Relaxed surfaces of LaGe (Cmcm)

Miller indices refer to the conventional cell with roughly a = 4.6 Å, b = 13.8 Å, c = 6.7 Å. A slab's termination, or an adsorbate's site, needn't be the most stable one. Unless it was free, the lattice is the bulk crystal's, which may come from another functional.

A (021) slab with H added as an adsorbate (Ge16HLa16), relaxed in r2SCAN with the first 16 atoms held:
33
Lattice="9.1634 0 0 -2.2909 9.7 0 0 0 23.8155" pbc="T T F"
La 2.291 8.791 6.579
La 6.873 8.791 6.579
Ge 0 6.727 7.05
Ge 4.582 6.727 7.05
La 0 3.487 7.253
La 4.582 3.487 7.253
Ge 2.291 1.204 7.496
Ge 6.873 1.204 7.496
Ge 0 8.488 8.929
Ge 4.582 8.488 8.929
Ge 2.291 3.13 9.219
Ge 6.873 3.13 9.219
La 2.291 6.242 9.189
La 6.873 6.242 9.189
La 0 0.762 9.932
La 4.582 0.762 9.932
La 0.001 3.999 11.349
La 4.58 4.019 11.323
Ge 2.279 1.632 12.077
Ge 6.884 1.648 12.078
La 4.589 8.234 12.145
La -0.007 8.207 12.179
Ge 2.3 5.971 12.371
Ge 6.862 5.975 12.372
Ge 2.352 3.606 13.71
Ge 6.809 3.605 13.718
La 4.582 1.296 14.03
La -0.002 1.499 14.219
Ge 2.29 7.711 14.254
Ge 6.87 7.709 14.258
La 4.581 5.658 14.733
La 0.001 5.421 14.819
H 0.001 3.276 15.775

A (021) slab with H added as an adsorbate (Ge16HLa16), relaxed in r2SCAN with the first 16 atoms held:
33
Lattice="9.1634 0 0 -2.2909 9.7 0 0 0 23.8155" pbc="T T F"
La 2.291 8.791 6.579
La 6.873 8.791 6.579
Ge 0 6.727 7.05
Ge 4.582 6.727 7.05
La 0 3.487 7.253
La 4.582 3.487 7.253
Ge 2.291 1.204 7.496
Ge 6.873 1.204 7.496
Ge 0 8.488 8.929
Ge 4.582 8.488 8.929
Ge 2.291 3.13 9.219
Ge 6.873 3.13 9.219
La 2.291 6.242 9.189
La 6.873 6.242 9.189
La 0 0.762 9.932
La 4.582 0.762 9.932
La -0.037 4.023 11.338
La 4.616 4.026 11.326
Ge 2.292 1.819 11.789
Ge 6.871 1.618 12.132
La 4.583 8.226 12.165
La -0.003 8.297 12.28
Ge 2.276 5.975 12.365
Ge 6.88 5.982 12.397
Ge 2.294 3.604 13.71
Ge 6.872 3.556 13.798
La 0.154 1.246 14.001
La 4.427 1.242 13.998
H 2.291 0.226 14.09
Ge 2.319 7.653 14.293
Ge 6.845 7.662 14.315
La -0.008 5.599 14.741
La 4.588 5.603 14.751

A (021) slab with NH2 added as an adsorbate (Ge16H2La16N), relaxed in r2SCAN with the first 16 atoms held:
35
Lattice="9.1634 0 0 -2.2909 9.7 0 0 0 23.8155" pbc="T T F"
La 2.291 8.791 6.579
La 6.873 8.791 6.579
Ge 0 6.727 7.05
Ge 4.582 6.727 7.05
La 0 3.487 7.253
La 4.582 3.487 7.253
Ge 2.291 1.204 7.496
Ge 6.873 1.204 7.496
Ge 0 8.488 8.929
Ge 4.582 8.488 8.929
Ge 2.291 3.13 9.219
Ge 6.873 3.13 9.219
La 2.291 6.242 9.189
La 6.873 6.242 9.189
La 0 0.762 9.932
La 4.582 0.762 9.932
La 0.001 3.996 11.349
La 4.58 4.016 11.326
Ge 2.275 1.627 12.077
Ge 6.891 1.643 12.079
La -0.01 8.212 12.182
La 4.59 8.235 12.151
Ge 2.302 5.975 12.37
Ge 6.859 5.984 12.369
Ge 2.361 3.607 13.698
Ge 6.8 3.608 13.703
La 4.584 1.283 14.028
La -0.002 1.519 14.265
Ge 2.281 7.71 14.26
Ge 6.876 7.713 14.269
La 4.584 5.667 14.728
La -0.002 5.407 14.845
N -0.003 3.226 16.183
H 0.81 3.134 16.793
H 8.345 3.134 16.789
